Relaxed surfaces of HgMg3 (Pm-3m)

Miller indices refer to the conventional cell with roughly a = 4.4 Å. A slab's termination, or an adsorbate's site, needn't be the most stable one. Unless it was free, the lattice is the bulk crystal's, which may come from another functional.

A (111) slab (6 Hg and 18 Mg atoms), relaxed in r2SCAN:
24
Lattice="6.1706 0 0 3.0853 5.3439 0 0 0 26.9156" pbc="T T F"
Mg 4.641 2.679 7.055
Mg 7.7 2.679 7.055
Mg 6.171 5.329 7.055
Hg 0 0 7.157
Mg 1.55 0.895 9.671
Mg 4.621 0.895 9.671
Mg 3.085 3.554 9.671
Hg 6.171 3.563 9.671
Hg 3.085 1.781 12.226
Mg 6.171 1.779 12.207
Mg 4.626 4.454 12.207
Mg 7.715 4.454 12.207
Hg 0 0 14.69
Mg 3.085 0.002 14.709
Mg 1.545 2.671 14.709
Mg 4.626 2.671 14.709
Mg 1.536 0.887 17.245
Mg 4.635 0.887 17.245
Mg 3.085 3.571 17.245
Hg 6.171 3.563 17.245
Hg 3.085 1.781 19.758
Mg 6.171 1.796 19.861
Mg 4.641 4.446 19.861
Mg 7.7 4.446 19.861

A (221) slab (16 Hg and 48 Mg atoms), relaxed in r2SCAN:
64
Lattice="6.1706 0 0 0 18.5117 0 0 0 25.9553" pbc="T T F"
Mg 1.573 1.538 7.274
Mg 4.598 1.538 7.274
Mg 3.085 8.023 7.834
Mg 0 17.502 7.837
Hg 0 7.916 7.992
Hg 3.085 17.533 7.996
Mg 1.561 5.45 8.461
Mg 4.609 5.45 8.461
Mg 1.527 14.997 8.584
Mg 4.643 14.997 8.584
Mg 3.085 12.397 9.25
Hg 0 12.484 9.324
Hg 3.085 3.029 9.359
Mg 0 2.975 9.469
Mg 1.524 9.813 9.786
Mg 4.647 9.813 9.786
Mg 1.529 0.438 10.19
Mg 4.642 0.438 10.19
Hg 3.085 7.173 10.741
Mg 0 7.142 10.755
Hg 0 16.439 10.928
Mg 3.085 16.435 10.923
Mg 1.555 4.599 11.516
Mg 4.616 4.599 11.516
Mg 1.55 13.921 11.55
Mg 4.621 13.921 11.55
Mg 0 11.312 12.098
Hg 3.085 11.326 12.113
Hg 0 2.023 12.348
Mg 3.085 2.021 12.314
Mg 1.551 8.781 12.828
Mg 4.62 8.781 12.828
Mg 1.551 17.959 13.128
Mg 4.62 17.959 13.128
Hg 0 6.204 13.607
Mg 3.085 6.206 13.642
Hg 3.085 15.413 13.842
Mg 0 15.427 13.858
Mg 1.555 3.629 14.439
Mg 4.616 3.629 14.439
Mg 1.55 12.818 14.405
Mg 4.621 12.818 14.405
Hg 0 10.3 15.028
Mg 3.085 10.304 15.033
Mg 0 1.085 15.201
Hg 3.085 1.055 15.215
Mg 1.529 7.789 15.765
Mg 4.642 7.789 15.765
Mg 1.524 16.926 16.169
Mg 4.647 16.926 16.169
Mg 0 5.252 16.486
Hg 3.085 5.199 16.597
Hg 0 14.255 16.631
Mg 3.085 14.342 16.705
Mg 1.527 11.743 17.372
Mg 4.643 11.743 17.372
Mg 1.561 2.777 17.494
Mg 4.609 2.777 17.494
Hg 0 0.311 17.963
Hg 3.085 9.206 17.959
Mg 3.085 0.205 18.121
Mg 0 9.237 18.119
Mg 1.573 6.689 18.681
Mg 4.598 6.689 18.681

A (110) slab (10 Hg and 30 Mg atoms), relaxed in r2SCAN:
40
Lattice="6.1706 0 0 0 8.7265 0 0 0 29.7464" pbc="T T F"
Mg 3.085 0 7.272
Hg 0 0 7.48
Mg 1.56 2.267 8.619
Mg 4.61 2.267 8.619
Mg 1.56 6.459 8.619
Mg 4.61 6.459 8.619
Hg 3.085 4.363 10.181
Mg 0 0 10.333
Hg 3.085 0 10.306
Mg 0 4.363 10.267
Mg 1.545 2.215 11.796
Mg 4.626 2.215 11.796
Mg 1.545 6.512 11.796
Mg 4.626 6.512 11.796
Hg 0 0 13.315
Mg 3.085 0 13.335
Hg 0 4.363 13.334
Mg 3.085 4.363 13.357
Mg 1.543 2.182 14.873
Mg 4.628 2.182 14.873
Mg 1.543 6.545 14.873
Mg 4.628 6.545 14.873
Mg 0 0 16.389
Hg 3.085 0 16.413
Mg 0 4.363 16.412
Hg 3.085 4.363 16.431
Mg 1.541 2.149 17.951
Mg 4.63 2.149 17.951
Mg 1.541 6.578 17.951
Mg 4.63 6.578 17.951
Hg 0 4.363 19.44
Mg 3.085 4.363 19.414
Mg 3.085 0 19.48
Hg 0 0 19.566
Mg 1.525 2.096 21.127
Mg 4.645 2.096 21.127
Mg 1.525 6.63 21.127
Mg 4.645 6.63 21.127
Hg 3.085 4.363 22.266
Mg 0 4.363 22.475

A (211) slab (14 Hg and 42 Mg atoms), relaxed in r2SCAN:
56
Lattice="6.1706 0 0 0 15.1147 0 0 0 26.789" pbc="T T F"
Mg 1.529 0.644 7.513
Mg 4.642 0.644 7.513
Mg 3.085 3.139 7.818
Hg 0 3.043 8.045
Mg 3.085 10.127 8.149
Hg 0 10.527 8.278
Mg 1.564 12.818 8.837
Mg 4.607 12.818 8.837
Mg 1.513 5.432 8.905
Mg 4.658 5.432 8.905
Mg 0 7.946 9.515
Hg 3.085 7.748 9.841
Hg 3.085 0.1 9.944
Mg 0 0.011 10.049
Mg 1.552 2.601 10.626
Mg 4.618 2.601 10.626
Mg 1.564 10.234 10.804
Mg 4.607 10.234 10.804
Mg 3.085 5.082 11.537
Hg 0 5.08 11.578
Mg 3.085 12.712 11.631
Hg 0 12.649 11.682
Mg 1.525 7.582 12.418
Mg 4.646 7.582 12.418
Mg 1.553 0.049 12.605
Mg 4.618 0.049 12.605
Mg 0 2.519 13.395
Hg 3.085 2.519 13.395
Mg 0 10.076 13.395
Hg 3.085 10.076 13.395
Mg 1.553 4.99 14.184
Mg 4.618 4.99 14.184
Mg 1.525 12.571 14.371
Mg 4.646 12.571 14.371
Hg 0 7.504 15.107
Mg 3.085 7.441 15.158
Hg 0 15.073 15.211
Mg 3.085 15.071 15.252
Mg 1.564 9.919 15.985
Mg 4.607 9.919 15.985
Mg 1.552 2.438 16.163
Mg 4.618 2.438 16.163
Mg 0 5.027 16.74
Hg 3.085 4.938 16.845
Hg 3.085 12.405 16.948
Mg 0 12.207 17.274
Mg 1.513 14.721 17.884
Mg 4.658 14.721 17.884
Mg 1.564 7.335 17.952
Mg 4.607 7.335 17.952
Hg 0 9.626 18.511
Mg 3.085 10.026 18.64
Hg 0 1.995 18.744
Mg 3.085 1.899 18.971
Mg 1.529 4.394 19.276
Mg 4.642 4.394 19.276
